Relaxed crystal structures

SrMg2In (Cmcm), relaxed in r2SCAN:
{"group": "Cmcm", "cell": {"a": 4.89, "b": 11.778, "c": 7.974}, "sites": [["Sr", "4c", 0, 0.0751, 0.25], ["Mg", "8f", 0, 0.3613, 0.0575], ["In", "4c", 0, 0.7882, 0.25]]}

SrMg2Hg (Cmcm), relaxed in r2SCAN:
{"group": "Cmcm", "cell": {"a": 4.699, "b": 11.464, "c": 8.296}, "sites": [["Sr", "4c", 0, 0.0552, 0.25], ["Mg", "8f", 0, 0.3422, 0.0587], ["Hg", "4c", 0, 0.7707, 0.25]]}

Li2SrHg (Fm-3m), relaxed in r2SCAN:
{"group": "Fm-3m", "cell": {"a": 7.265}, "sites": [["Sr", "4b", 0.5, 0.5, 0.5], ["Li", "8c", 0.25, 0.25, 0.25], ["Hg", "4a", 0, 0, 0]]}

SrMgAl2 (Cmcm), relaxed in r2SCAN:
{"group": "Cmcm", "cell": {"a": 4.7, "b": 20.121, "c": 4.495}, "sites": [["Sr", "4c", 0, 0.099, 0.25], ["Al", "4c", 0, 0.338, 0.25], ["Al", "4c", 0, 0.4678, 0.25], ["Mg", "4c", 0, 0.7518, 0.25]]}

SrMgCd2 (Cmcm), relaxed in PBE:
{"group": "Cmcm", "cell": {"a": 7.539, "b": 11.603, "c": 5.152}, "sites": [["Sr", "4c", 0, 0.3602, 0.25], ["Mg", "4c", 0, 0.8485, 0.25], ["Cd", "8g", 0.2053, 0.0906, 0.25]]}

SrMg2Ag (Cmcm), relaxed in PBE:
{"group": "Cmcm", "cell": {"a": 4.504, "b": 11.389, "c": 8.527}, "sites": [["Sr", "4c", 0, 0.0555, 0.25], ["Mg", "8f", 0, 0.3435, 0.0566], ["Ag", "4c", 0, 0.7718, 0.25]]}

SrMg2Cd (Cmcm), relaxed in r2SCAN:
{"group": "Cmcm", "cell": {"a": 4.812, "b": 11.505, "c": 8.301}, "sites": [["Sr", "4c", 0, 0.0605, 0.25], ["Mg", "8f", 0, 0.3483, 0.0585], ["Cd", "4c", 0, 0.7743, 0.25]]}
